Relaxed structures from a DFT study of these cases:
- methoxo(methyl)bis(methylcyclopentadienyl)hafnium adsorbed on bare amorphous Al2O3
- the reaction Hf(MeCp)2Me(OMe) → Hf(MeCp)2(OMe)* + Me* (Hf(MeCp)2Me(OMe) = methoxo(methyl)bis(methylcyclopentadienyl)hafnium) on bare amorphous Al2O3

They can include metastable forms and reference structures, such as a clean host or a free molecule. Learned potentials proposed many of the starting structures, and made any amorphous part.

A slab (Al36C14H26HfO58), relaxed in r2SCAN+rVV10 with the first 52 atoms held:
135
Lattice="10.3634 0 0 -0.0736 10.699 0 0 0 32.5" pbc="T T F"
H 0.559 4.656 6
H 9.607 0.713 6.198
H 5.632 10.403 6.731
O 0.467 5.129 6.828
O 9.748 10.666 6.761
H 9.216 6.821 7.071
O 5.081 10.394 7.52
H 5.85 3.325 7.611
H 1.074 0.032 7.696
O 8.667 6.339 7.703
O 9.895 2.857 7.856
O 7.309 9.059 7.923
O 7.394 1.112 8.008
O 5.21 2.731 8.013
O 2.407 3.369 8.13
Al 9.449 4.684 8.081
Al 1.776 5.05 8.104
O 2.843 6.349 8.106
Al 8.641 10.293 8.097
O 1.708 0.529 8.281
Al 1.059 2.227 8.485
Al 5.694 1.061 8.626
O 7.882 4.029 8.639
O 9.609 8.793 8.656
Al 8.473 2.212 8.85
Al 5.698 9.097 8.78
Al 8.071 7.672 8.858
O 3.776 9.044 9.201
Al 3.864 3.176 9.336
O 0.419 4.942 9.326
O 9.387 0.712 9.424
Al 3.141 7.388 9.432
O 4.031 1.361 9.509
O 6.329 7.542 9.528
Al 2.936 10.63 9.5
O 5.972 10.427 9.972
Al 6.879 4.149 10.114
O 0.801 2.328 10.245
O 5.134 4.168 10.174
Al 10.305 8.272 10.16
O 1.593 7.613 10.329
O 9.011 7.104 10.36
O 7.605 2.534 10.503
O 2.728 4.054 10.619
Al 0.226 0.58 10.739
O 4.096 6.629 10.674
Al 0.954 4.024 10.782
O 1.936 10.629 10.955
O 7.274 5.504 11.122
Al 5.875 6.843 11.183
O 9.971 9.604 11.252
Al 4.009 4.947 11.604
Al 5.899 10.108 11.676
Al 8.963 6.056 11.797
Al 8.103 1.824 11.984
O 10.141 4.608 12.018
Al 1.841 7.167 12.03
O 6.306 8.393 12.138
O 9.786 1.392 12.171
O 7.27 0.357 12.468
O 0.109 7.318 12.451
O 4.413 10.549 12.548
O 2.453 5.625 12.629
O 4.585 3.483 12.692
O 5.193 5.969 12.654
Al 2.541 10.387 12.652
O 2.58 8.539 12.841
Al 10.169 8.991 12.984
O 2.373 1.528 13.186
O 7.59 2.791 13.4
Al 0.628 1.412 13.483
O 8.542 5.871 13.548
O 0.805 10.366 13.509
Al 3.517 2.645 13.834
Al 5.934 3.261 13.829
Al 6.934 8.326 13.801
O 8.574 9.045 13.798
Al 9.883 4.646 13.908
Al 7.805 10.616 14.126
O 0.006 2.875 14.212
Al 4.854 0.031 14.329
Al 2.374 5.382 14.395
Al 5.108 6.073 14.374
O 5.01 1.8 14.514
Al 2.658 8.381 14.642
O 6.285 9.843 14.579
Al 8.726 2.608 14.855
O 2.99 3.882 14.869
O 6.073 4.652 14.887
O 0.704 5.552 14.868
O 3.495 6.732 14.899
O 6.463 7.083 14.859
O 3.424 9.897 14.956
O 0.989 8.194 15.062
O 8.63 0.961 15.213
Al 7.679 5.694 15.175
O 8.673 4.21 15.416
Al 0.112 6.94 15.835
O 8.786 6.687 16.232
H 10.274 9.672 16.734
H 0.332 3.771 16.856
H 7.384 9.253 17.078
H 6.076 6.673 17.191
H 6.597 4.974 17.268
H 2.203 8.138 17.545
O 0.488 6.983 17.561
H 9.922 0.347 17.736
H 1.619 4.551 17.767
C 6.605 5.935 17.801
C 10.142 9.993 17.769
C 0.743 3.909 17.855
H 8.211 3.501 18.148
C 7.774 8.999 18.053
H 1.097 2.936 18.209
H 2.388 6.515 18.248
C 1.709 7.369 18.151
H 0.744 9.932 18.27
Hf 8.723 6.642 18.419
C 9.094 9.22 18.498
H 5.969 5.752 18.673
C 10.096 4.459 18.805
C 8.73 4.13 18.855
H 1.535 7.787 19.144
H 5.997 8.125 19.068
C 7.04 8.391 19.1
C 9.193 8.677 19.804
C -0.011 5.328 19.902
C 8.151 4.752 19.995
H 0.949 5.75 20.154
C 7.912 8.195 20.186
H 7.123 4.669 20.307
H 10.073 8.707 20.431
C 9.166 5.468 20.651
H 7.643 7.775 21.141
H 9.061 6.042 21.558

A slab (Al36C14H26HfO58), relaxed in r2SCAN+rVV10 with the first 52 atoms held:
135
Lattice="10.3634 0 0 -0.0736 10.699 0 0 0 32.5" pbc="T T F"
H 0.559 4.656 6
H 9.607 0.713 6.198
H 5.632 10.403 6.731
O 0.467 5.129 6.828
O 9.748 10.666 6.761
H 9.216 6.821 7.071
O 5.081 10.394 7.52
H 5.85 3.325 7.611
H 1.074 0.032 7.696
O 8.667 6.339 7.703
O 9.895 2.857 7.856
O 7.309 9.059 7.923
O 7.394 1.112 8.008
O 5.21 2.731 8.013
O 2.407 3.369 8.13
Al 9.449 4.684 8.081
Al 1.776 5.05 8.104
O 2.843 6.349 8.106
Al 8.641 10.293 8.097
O 1.708 0.529 8.281
Al 1.059 2.227 8.485
Al 5.694 1.061 8.626
O 7.882 4.029 8.639
O 9.609 8.793 8.656
Al 8.473 2.212 8.85
Al 5.698 9.097 8.78
Al 8.071 7.672 8.858
O 3.776 9.044 9.201
Al 3.864 3.176 9.336
O 0.419 4.942 9.326
O 9.387 0.712 9.424
Al 3.141 7.388 9.432
O 4.031 1.361 9.509
O 6.329 7.542 9.528
Al 2.936 10.63 9.5
O 5.972 10.427 9.972
Al 6.879 4.149 10.114
O 0.801 2.328 10.245
O 5.134 4.168 10.174
Al 10.305 8.272 10.16
O 1.593 7.613 10.329
O 9.011 7.104 10.36
O 7.605 2.534 10.503
O 2.728 4.054 10.619
Al 0.226 0.58 10.739
O 4.096 6.629 10.674
Al 0.954 4.024 10.782
O 1.936 10.629 10.955
O 7.274 5.504 11.122
Al 5.875 6.843 11.183
O 9.971 9.604 11.252
Al 4.009 4.947 11.604
Al 5.899 10.108 11.676
Al 8.963 6.055 11.797
Al 8.103 1.824 11.984
O 10.141 4.608 12.018
Al 1.841 7.167 12.03
O 6.306 8.392 12.137
O 9.786 1.392 12.171
O 7.27 0.357 12.468
O 0.11 7.318 12.451
O 4.414 10.549 12.548
O 2.453 5.625 12.629
O 4.585 3.483 12.692
O 5.194 5.968 12.654
Al 2.542 10.386 12.652
O 2.58 8.538 12.841
Al 10.168 8.991 12.984
O 2.373 1.528 13.186
O 7.59 2.791 13.4
Al 0.629 1.412 13.483
O 8.543 5.872 13.548
O 0.806 10.365 13.509
Al 3.517 2.644 13.834
Al 5.934 3.26 13.83
Al 6.935 8.326 13.801
O 8.574 9.045 13.798
Al 9.884 4.646 13.907
Al 7.805 10.615 14.126
O 0.007 2.874 14.211
Al 4.854 0.03 14.329
Al 2.374 5.382 14.395
Al 5.108 6.072 14.375
O 5.011 1.799 14.514
Al 2.658 8.381 14.642
O 6.286 9.843 14.579
Al 8.726 2.607 14.855
O 2.99 3.882 14.869
O 6.074 4.652 14.887
O 0.704 5.551 14.867
O 3.496 6.731 14.899
O 6.464 7.083 14.859
O 3.425 9.896 14.956
O 0.99 8.193 15.062
O 8.63 0.96 15.212
Al 7.68 5.694 15.175
O 8.673 4.21 15.414
Al 0.113 6.939 15.835
O 8.788 6.685 16.234
H 10.286 9.67 16.731
H 0.338 3.776 16.845
H 7.396 9.248 17.071
H 6.086 6.68 17.189
H 6.604 4.98 17.268
H 2.208 8.137 17.539
O 0.492 6.984 17.56
H 9.933 0.346 17.73
C 0.749 3.911 17.845
H 1.625 4.553 17.759
C 6.612 5.942 17.801
C 10.153 9.992 17.766
C 7.784 8.998 18.048
H 8.214 3.509 18.13
C 1.716 7.369 18.146
H 1.102 2.937 18.197
H 2.394 6.514 18.242
H 0.754 9.932 18.268
Hf 8.727 6.643 18.417
C 9.104 9.22 18.494
H 5.975 5.761 18.672
C 8.733 4.132 18.842
C 10.101 4.459 18.796
H 1.545 7.788 19.14
H 6.005 8.122 19.059
C 7.048 8.39 19.094
C 9.202 8.674 19.8
C -0.008 5.327 19.894
C 8.153 4.753 19.983
H 0.952 5.752 20.145
C 7.918 8.193 20.181
H 7.123 4.673 20.291
H 10.082 8.698 20.426
C 9.169 5.466 20.644
H 7.649 7.769 21.135
H 9.062 6.041 21.55

A slab (Al36C14H26HfO58), relaxed in r2SCAN+rVV10 with the first 52 atoms held:
135
Lattice="10.3634 0 0 -0.0736 10.699 0 0 0 32.5" pbc="T T F"
H 0.559 4.656 6
H 9.607 0.713 6.198
H 5.632 10.403 6.731
O 0.467 5.129 6.828
O 9.748 10.666 6.761
H 9.216 6.821 7.071
O 5.081 10.394 7.52
H 5.85 3.325 7.611
H 1.074 0.032 7.696
O 8.667 6.339 7.703
O 9.895 2.857 7.856
O 7.309 9.059 7.923
O 7.394 1.112 8.008
O 5.21 2.731 8.013
O 2.407 3.369 8.13
Al 9.449 4.684 8.081
Al 1.776 5.05 8.104
O 2.843 6.349 8.106
Al 8.641 10.293 8.097
O 1.708 0.529 8.281
Al 1.059 2.227 8.485
Al 5.694 1.061 8.626
O 7.882 4.029 8.639
O 9.609 8.793 8.656
Al 8.473 2.212 8.85
Al 5.698 9.097 8.78
Al 8.071 7.672 8.858
O 3.776 9.044 9.201
Al 3.864 3.176 9.336
O 0.419 4.942 9.326
O 9.387 0.712 9.424
Al 3.141 7.388 9.432
O 4.031 1.361 9.509
O 6.329 7.542 9.528
Al 2.936 10.63 9.5
O 5.972 10.427 9.972
Al 6.879 4.149 10.114
O 0.801 2.328 10.245
O 5.134 4.168 10.174
Al 10.305 8.272 10.16
O 1.593 7.613 10.329
O 9.011 7.104 10.36
O 7.605 2.534 10.503
O 2.728 4.054 10.619
Al 0.226 0.58 10.739
O 4.096 6.629 10.674
Al 0.954 4.024 10.782
O 1.936 10.629 10.955
O 7.274 5.504 11.122
Al 5.875 6.843 11.183
O 9.971 9.604 11.252
Al 4.009 4.947 11.604
Al 5.904 10.098 11.676
Al 8.94 6.057 11.822
Al 8.116 1.826 11.983
O 10.132 4.622 12.018
Al 1.84 7.172 12.043
O 6.324 8.382 12.139
O 9.794 1.372 12.178
O 7.272 0.361 12.457
O 0.117 7.337 12.484
O 4.409 10.523 12.545
O 2.465 5.625 12.613
O 5.203 5.963 12.639
O 4.581 3.466 12.672
Al 2.535 10.363 12.662
O 2.565 8.523 12.905
Al 10.134 9.011 12.944
O 2.37 1.492 13.21
O 7.611 2.786 13.403
Al 0.62 1.39 13.51
O 0.797 10.33 13.539
O 8.52 5.887 13.59
Al 3.525 2.622 13.821
Al 5.944 3.247 13.794
Al 6.966 8.295 13.8
O 8.581 9.049 13.796
Al 9.859 4.671 13.917
Al 7.807 10.618 14.112
O 0.013 2.88 14.2
Al 4.871 0.018 14.32
Al 2.404 5.363 14.369
Al 5.152 6.062 14.352
O 5.027 1.787 14.492
O 6.301 9.829 14.557
Al 2.699 8.368 14.716
O 6.076 4.625 14.843
O 0.732 5.553 14.825
Al 8.744 2.615 14.868
O 2.997 3.859 14.858
O 3.541 6.696 14.894
O 6.476 7.086 14.893
O 3.479 9.881 14.998
O 8.664 0.954 15.189
O 8.711 4.213 15.446
Al 7.647 5.665 15.366
O 1.134 8.166 15.383
Al 0.266 6.829 15.98
O 8.925 6.735 16.333
H 0.938 3.514 16.593
H 6.065 8.815 16.716
H 8.59 9.736 16.935
H 4.796 5.563 17.03
H 2.354 6.32 17.128
H 5.631 4.021 17.248
O 6.868 5.675 17.17
C 5.633 5.072 17.538
C 1.196 3.639 17.647
C 6.632 8.906 17.629
H 2.271 3.452 17.715
C 1.424 6.238 17.685
C 7.962 9.384 17.741
C 0.849 5.002 18.137
H 0.673 2.878 18.228
Hf 8.051 6.976 18.237
C 0.845 7.304 18.43
H 4.305 7.624 18.379
H 1.118 8.348 18.356
H 5.483 5.155 18.613
C 6.168 8.545 18.917
C 10.278 5.316 19.11
C 8.325 9.313 19.106
C 4.784 8.09 19.242
C 10.252 6.738 19.294
H 4.169 8.947 19.529
H 9.279 9.601 19.522
H 9.69 4.598 19.66
H 7.463 4.681 19.827
C 7.228 8.782 19.827
C 7.415 5.754 20.046
H 9.804 7.256 20.135
H 4.763 7.381 20.07
H 6.392 5.957 20.38
H 8.048 5.924 20.926
H 7.198 8.584 20.888

A slab (Al36C14H26HfO58), relaxed in r2SCAN+rVV10 with the first 52 atoms held:
135
Lattice="10.3634 0 0 -0.0736 10.699 0 0 0 32.5" pbc="T T F"
H 0.559 4.656 6
H 9.607 0.713 6.198
H 5.632 10.403 6.731
O 0.467 5.129 6.828
O 9.748 10.666 6.761
H 9.216 6.821 7.071
O 5.081 10.394 7.52
H 5.85 3.325 7.611
H 1.074 0.032 7.696
O 8.667 6.339 7.703
O 9.895 2.857 7.856
O 7.309 9.059 7.923
O 7.394 1.112 8.008
O 5.21 2.731 8.013
O 2.407 3.369 8.13
Al 9.449 4.684 8.081
Al 1.776 5.05 8.104
O 2.843 6.349 8.106
Al 8.641 10.293 8.097
O 1.708 0.529 8.281
Al 1.059 2.227 8.485
Al 5.694 1.061 8.626
O 7.882 4.029 8.639
O 9.609 8.793 8.656
Al 8.473 2.212 8.85
Al 5.698 9.097 8.78
Al 8.071 7.672 8.858
O 3.776 9.044 9.201
Al 3.864 3.176 9.336
O 0.419 4.942 9.326
O 9.387 0.712 9.424
Al 3.141 7.388 9.432
O 4.031 1.361 9.509
O 6.329 7.542 9.528
Al 2.936 10.63 9.5
O 5.972 10.427 9.972
Al 6.879 4.149 10.114
O 0.801 2.328 10.245
O 5.134 4.168 10.174
Al 10.305 8.272 10.16
O 1.593 7.613 10.329
O 9.011 7.104 10.36
O 7.605 2.534 10.503
O 2.728 4.054 10.619
Al 0.226 0.58 10.739
O 4.096 6.629 10.674
Al 0.954 4.024 10.782
O 1.936 10.629 10.955
O 7.274 5.504 11.122
Al 5.875 6.843 11.183
O 9.971 9.604 11.252
Al 4.009 4.947 11.604
Al 5.906 10.105 11.675
Al 8.968 6.074 11.815
Al 8.113 1.829 11.978
O 10.135 4.61 12.032
Al 1.839 7.153 12.015
O 6.315 8.389 12.141
O 9.792 1.411 12.169
O 0.108 7.286 12.426
O 7.271 0.367 12.463
O 2.465 5.617 12.627
O 5.195 5.975 12.645
Al 2.539 10.407 12.628
O 4.413 10.539 12.552
O 4.59 3.478 12.679
O 2.565 8.549 12.814
Al 10.25 8.939 13.094
O 2.388 1.559 13.167
O 7.608 2.799 13.397
Al 0.644 1.446 13.463
O 0.832 10.408 13.497
O 8.523 5.899 13.592
Al 3.536 2.649 13.835
Al 5.946 3.253 13.797
Al 6.972 8.309 13.791
O 8.595 9.048 13.81
Al 9.872 4.68 13.927
Al 7.82 10.618 14.106
O 0.014 2.89 14.224
Al 4.859 0.013 14.326
Al 2.39 5.367 14.386
Al 5.112 6.093 14.351
O 5.022 1.79 14.509
Al 2.621 8.396 14.604
O 6.299 9.835 14.565
O 6.054 4.646 14.843
Al 8.736 2.615 14.855
O 3.037 3.889 14.889
O 0.731 5.546 14.875
O 3.485 6.752 14.876
O 6.464 7.098 14.886
O 0.876 8.234 14.861
O 3.439 9.869 14.982
O 8.61 0.968 15.22
Al 7.625 5.668 15.269
O 8.683 4.221 15.435
Al 0.295 6.953 15.899
O 8.942 6.7 16.316
H 7.405 9.245 16.608
H 4.674 5.818 17.079
H 4.958 8.149 17.077
H 7.284 3.238 17.238
H 5.334 4.184 17.178
O 6.745 5.704 17.174
H 2.398 7.559 17.233
C 5.461 5.207 17.529
C 1.464 7.054 17.508
C 7.545 8.983 17.643
H 8.553 2.175 17.847
H 0.026 4.312 17.88
H 1.761 6.082 17.914
H 9.704 9.387 17.979
C 7.799 2.908 18.141
C 5.084 8.395 18.132
Hf 8.226 6.595 18.202
H 1.065 7.645 18.338
H 4.597 9.361 18.295
C 8.755 9.051 18.371
C 6.529 8.491 18.49
H 5.333 5.241 18.614
C 9.701 4.606 18.66
H 4.554 7.657 18.734
H 7.07 2.397 18.773
C 8.423 4.049 18.873
C 9.935 5.59 19.668
C 7.129 8.219 19.749
C 8.501 8.589 19.679
H 0.479 6.155 19.804
C 7.845 4.735 19.974
H 6.864 4.538 20.385
C 8.791 5.645 20.488
H 9.222 8.519 20.478
H 6.616 7.838 20.62
H 8.652 6.286 21.344

A slab (Al36C14H26HfO58), relaxed in r2SCAN+rVV10 with the first 52 atoms held:
135
Lattice="10.3634 0 0 -0.0736 10.699 0 0 0 32.5" pbc="T T F"
H 0.559 4.656 6
H 9.607 0.713 6.198
H 5.632 10.403 6.731
O 0.467 5.129 6.828
O 9.748 10.666 6.761
H 9.216 6.821 7.071
O 5.081 10.394 7.52
H 5.85 3.325 7.611
H 1.074 0.032 7.696
O 8.667 6.339 7.703
O 9.895 2.857 7.856
O 7.309 9.059 7.923
O 7.394 1.112 8.008
O 5.21 2.731 8.013
O 2.407 3.369 8.13
Al 9.449 4.684 8.081
Al 1.776 5.05 8.104
O 2.843 6.349 8.106
Al 8.641 10.293 8.097
O 1.708 0.529 8.281
Al 1.059 2.227 8.485
Al 5.694 1.061 8.626
O 7.882 4.029 8.639
O 9.609 8.793 8.656
Al 8.473 2.212 8.85
Al 5.698 9.097 8.78
Al 8.071 7.672 8.858
O 3.776 9.044 9.201
Al 3.864 3.176 9.336
O 0.419 4.942 9.326
O 9.387 0.712 9.424
Al 3.141 7.388 9.432
O 4.031 1.361 9.509
O 6.329 7.542 9.528
Al 2.936 10.63 9.5
O 5.972 10.427 9.972
Al 6.879 4.149 10.114
O 0.801 2.328 10.245
O 5.134 4.168 10.174
Al 10.305 8.272 10.16
O 1.593 7.613 10.329
O 9.011 7.104 10.36
O 7.605 2.534 10.503
O 2.728 4.054 10.619
Al 0.226 0.58 10.739
O 4.096 6.629 10.674
Al 0.954 4.024 10.782
O 1.936 10.629 10.955
O 7.274 5.504 11.122
Al 5.875 6.843 11.183
O 9.971 9.604 11.252
Al 4.009 4.947 11.604
Al 5.866 10.127 11.681
Al 8.935 6.017 11.753
Al 8.112 1.861 12.024
O 10.111 4.605 11.978
Al 1.899 7.192 12.057
O 9.788 1.366 12.165
O 6.252 8.407 12.156
O 7.293 0.345 12.387
O 0.179 7.34 12.532
O 2.478 5.619 12.617
O 5.216 5.939 12.637
O 4.396 10.563 12.606
O 4.55 3.46 12.748
Al 2.496 10.377 12.685
Al 10.108 8.997 12.886
O 2.632 8.515 12.962
O 2.266 1.433 13.344
O 8.529 5.902 13.469
O 0.806 10.22 13.536
O 7.561 2.651 13.564
Al 0.423 1.27 13.668
O 8.564 8.995 13.734
Al 6.9 8.367 13.819
Al 3.446 2.594 13.868
Al 5.907 3.225 13.905
Al 9.849 4.605 13.865
Al 7.915 10.635 13.994
O 0.021 2.925 14.212
Al 4.882 0.031 14.387
Al 2.383 5.348 14.381
Al 5.125 6.053 14.355
O 4.957 1.798 14.594
O 6.396 9.954 14.587
O 0.698 5.597 14.749
O 9.199 0.852 14.782
Al 2.758 8.335 14.78
O 2.926 3.84 14.907
O 6.087 4.663 14.92
O 3.53 6.653 14.91
O 6.428 7.11 14.86
Al 8.818 2.583 15.12
Al 7.732 5.774 15.103
O 3.598 9.791 15.129
O 8.713 4.305 15.332
Al -0.003 7.002 15.513
O 1.23 8.144 15.588
H 0.986 2.202 15.993
O 8.786 6.858 16.062
H 8.122 9.28 16.574
H 1.157 10.251 16.631
H 6.58 3.339 16.786
H 6.052 0.795 16.898
O 8.307 2.166 16.867
C 1.06 1.759 16.975
C 1.212 0.393 17.314
H 5.265 9.962 17.377
C 7.355 3.063 17.499
H 0.171 4.403 17.604
C 8.156 9.607 17.601
C 5.924 0.111 17.74
H 1.927 4.457 17.719
H 7.862 3.963 17.848
C 1.11 2.544 18.146
C 1.028 4.036 18.178
Hf 9.41 1.014 18.301
H 6.89 2.554 18.341
H 10.044 8.666 18.275
C 7.158 10.345 18.294
H 5.332 0.627 18.497
C 9.167 9.246 18.515
C 1.382 0.337 18.722
C 1.306 1.654 19.23
H 0.953 4.413 19.198
H 1.462 10.141 19.305
C 7.592 10.467 19.632
C 8.837 9.801 19.772
H 9.388 3.352 19.922
C 8.965 2.352 20.066
H 1.377 1.941 20.268
H 7.898 2.473 20.267
H 7.132 0.278 20.419
H 9.415 9.724 20.681
H 9.407 1.956 20.987

A slab (Al36C14H26HfO58), relaxed in r2SCAN+rVV10 with the first 52 atoms held:
135
Lattice="10.3634 0 0 -0.0736 10.699 0 0 0 32.5" pbc="T T F"
H 0.559 4.656 6
H 9.607 0.713 6.198
H 5.632 10.403 6.731
O 0.467 5.129 6.828
O 9.748 10.666 6.761
H 9.216 6.821 7.071
O 5.081 10.394 7.52
H 5.85 3.325 7.611
H 1.074 0.032 7.696
O 8.667 6.339 7.703
O 9.895 2.857 7.856
O 7.309 9.059 7.923
O 7.394 1.112 8.008
O 5.21 2.731 8.013
O 2.407 3.369 8.13
Al 9.449 4.684 8.081
Al 1.776 5.05 8.104
O 2.843 6.349 8.106
Al 8.641 10.293 8.097
O 1.708 0.529 8.281
Al 1.059 2.227 8.485
Al 5.694 1.061 8.626
O 7.882 4.029 8.639
O 9.609 8.793 8.656
Al 8.473 2.212 8.85
Al 5.698 9.097 8.78
Al 8.071 7.672 8.858
O 3.776 9.044 9.201
Al 3.864 3.176 9.336
O 0.419 4.942 9.326
O 9.387 0.712 9.424
Al 3.141 7.388 9.432
O 4.031 1.361 9.509
O 6.329 7.542 9.528
Al 2.936 10.63 9.5
O 5.972 10.427 9.972
Al 6.879 4.149 10.114
O 0.801 2.328 10.245
O 5.134 4.168 10.174
Al 10.305 8.272 10.16
O 1.593 7.613 10.329
O 9.011 7.104 10.36
O 7.605 2.534 10.503
O 2.728 4.054 10.619
Al 0.226 0.58 10.739
O 4.096 6.629 10.674
Al 0.954 4.024 10.782
O 1.936 10.629 10.955
O 7.274 5.504 11.122
Al 5.875 6.843 11.183
O 9.971 9.604 11.252
Al 4.009 4.947 11.604
Al 5.884 10.108 11.678
Al 8.953 6.049 11.785
Al 8.1 1.821 11.986
O 10.14 4.621 12.004
Al 1.841 7.173 12.047
O 6.29 8.391 12.143
O 9.782 1.369 12.176
O 7.257 0.358 12.46
O 0.114 7.334 12.477
O 2.458 5.625 12.628
O 4.398 10.535 12.555
O 4.576 3.476 12.695
O 5.207 5.956 12.651
Al 2.525 10.359 12.677
O 2.558 8.518 12.915
Al 10.113 9.003 12.939
O 2.35 1.486 13.226
O 7.58 2.79 13.4
Al 0.596 1.37 13.525
O 8.542 5.884 13.523
O 0.78 10.313 13.543
Al 3.503 2.627 13.831
Al 5.925 3.261 13.839
Al 6.912 8.329 13.812
O 8.55 9.04 13.779
Al 9.902 4.659 13.889
Al 7.8 10.62 14.113
O 0.026 2.892 14.176
Al 4.847 0.031 14.337
Al 2.389 5.378 14.398
Al 5.119 6.06 14.371
O 5.007 1.798 14.513
O 6.285 9.855 14.58
Al 2.667 8.366 14.735
Al 8.751 2.626 14.831
O 2.998 3.874 14.866
O 6.089 4.653 14.906
O 0.718 5.551 14.854
O 3.526 6.707 14.908
O 6.454 7.085 14.881
O 3.439 9.892 14.984
O 8.734 0.961 15.12
Al 7.722 5.727 15.145
O 8.698 4.232 15.376
O 1.103 8.132 15.396
Al 0.13 6.838 15.954
O 8.767 6.725 16.217
H 9.096 9.321 16.28
H 6.561 8.727 17
H 6.889 4.675 17.069
C 8.696 9.313 17.281
H 2.39 6.12 17.445
H 9.788 3.791 17.648
H 1.051 9.643 17.561
O 0.376 6.53 17.687
C 7.371 8.983 17.665
C 7.15 5.071 18.039
C 1.684 6.407 18.233
H 8.721 2.563 18.343
H 0.651 0.416 18.406
H 5.559 6.585 18.372
C 9.459 9.58 18.431
C 0.521 10.022 18.437
C 9.206 3.527 18.533
Hf 8.7 7.088 18.487
C 6.413 6.039 18.746
H 2.017 7.348 18.673
C 8.197 4.581 18.866
H 1.699 5.633 19
C 7.309 9.081 19.077
H 1.044 9.699 19.338
H 9.897 3.387 19.366
C 8.594 9.418 19.549
H 6.434 8.916 19.685
C 6.989 6.153 20.036
C 8.065 5.241 20.107
C 10.084 7.122 20.326
H 0.498 7.888 20.259
H 0.23 6.167 20.489
H 8.88 9.538 20.582
H 6.657 6.799 20.834
H 8.695 5.078 20.965
H 9.518 7.329 21.24

A slab (Al36H6O57), relaxed in r2SCAN+rVV10 with the first 52 atoms held:
99
Lattice="10.3634 0 0 -0.0736 10.699 0 0 0 32.5" pbc="T T F"
H 0.559 4.656 6
H 9.607 0.713 6.198
H 5.632 10.403 6.731
O 0.467 5.129 6.828
O 9.748 10.666 6.761
H 9.216 6.821 7.071
O 5.081 10.394 7.52
H 5.85 3.325 7.611
H 1.074 0.032 7.696
O 8.667 6.339 7.703
O 9.895 2.857 7.856
O 7.309 9.059 7.923
O 7.394 1.112 8.008
O 5.21 2.731 8.013
O 2.407 3.369 8.13
Al 9.449 4.684 8.081
Al 1.776 5.05 8.104
O 2.843 6.349 8.106
Al 8.641 10.293 8.097
O 1.708 0.529 8.281
Al 1.059 2.227 8.485
Al 5.694 1.061 8.626
O 7.882 4.029 8.639
O 9.609 8.793 8.656
Al 8.473 2.212 8.85
Al 5.698 9.097 8.78
Al 8.071 7.672 8.858
O 3.776 9.044 9.201
Al 3.864 3.176 9.336
O 0.419 4.942 9.326
O 9.387 0.712 9.424
Al 3.141 7.388 9.432
O 4.031 1.361 9.509
O 6.329 7.542 9.528
Al 2.936 10.63 9.5
O 5.972 10.427 9.972
Al 6.879 4.149 10.114
O 0.801 2.328 10.245
O 5.134 4.168 10.174
Al 10.305 8.272 10.16
O 1.593 7.613 10.329
O 9.011 7.104 10.36
O 7.605 2.534 10.503
O 2.728 4.054 10.619
Al 0.226 0.58 10.739
O 4.096 6.629 10.674
Al 0.954 4.024 10.782
O 1.936 10.629 10.955
O 7.274 5.504 11.122
Al 5.875 6.843 11.183
O 9.971 9.604 11.252
Al 4.009 4.947 11.604
Al 5.894 10.107 11.679
Al 8.937 6.03 11.775
Al 8.099 1.827 11.995
O 10.137 4.615 11.997
Al 1.843 7.182 12.054
O 6.299 8.391 12.146
O 9.783 1.367 12.178
O 7.264 0.358 12.471
O 0.121 7.357 12.528
O 4.406 10.54 12.547
O 2.456 5.629 12.62
O 5.207 5.951 12.646
O 4.576 3.482 12.702
Al 2.534 10.358 12.694
O 2.56 8.517 12.935
Al 10.093 9.038 12.918
O 2.348 1.488 13.218
O 7.584 2.79 13.414
Al 0.599 1.373 13.525
O 8.53 5.848 13.502
O 0.775 10.313 13.551
Al 3.499 2.629 13.83
Al 6.908 8.334 13.827
O 8.553 9.046 13.788
Al 5.926 3.267 13.851
Al 9.874 4.625 13.882
Al 7.797 10.621 14.138
O 0.004 2.878 14.19
Al 4.855 0.044 14.33
Al 2.384 5.382 14.39
Al 5.117 6.054 14.368
O 5.004 1.806 14.515
O 6.28 9.858 14.588
O 0.696 5.585 14.795
Al 2.703 8.37 14.757
Al 8.735 2.621 14.877
O 2.954 3.865 14.854
O 6.083 4.652 14.922
O 3.523 6.702 14.898
O 6.438 7.08 14.865
O 3.426 9.924 14.95
O 8.695 0.959 15.173
Al 7.713 5.73 15.15
O 8.692 4.234 15.401
O 1.176 8.154 15.52
Al -0.021 6.985 15.596
O 8.763 6.803 16.094
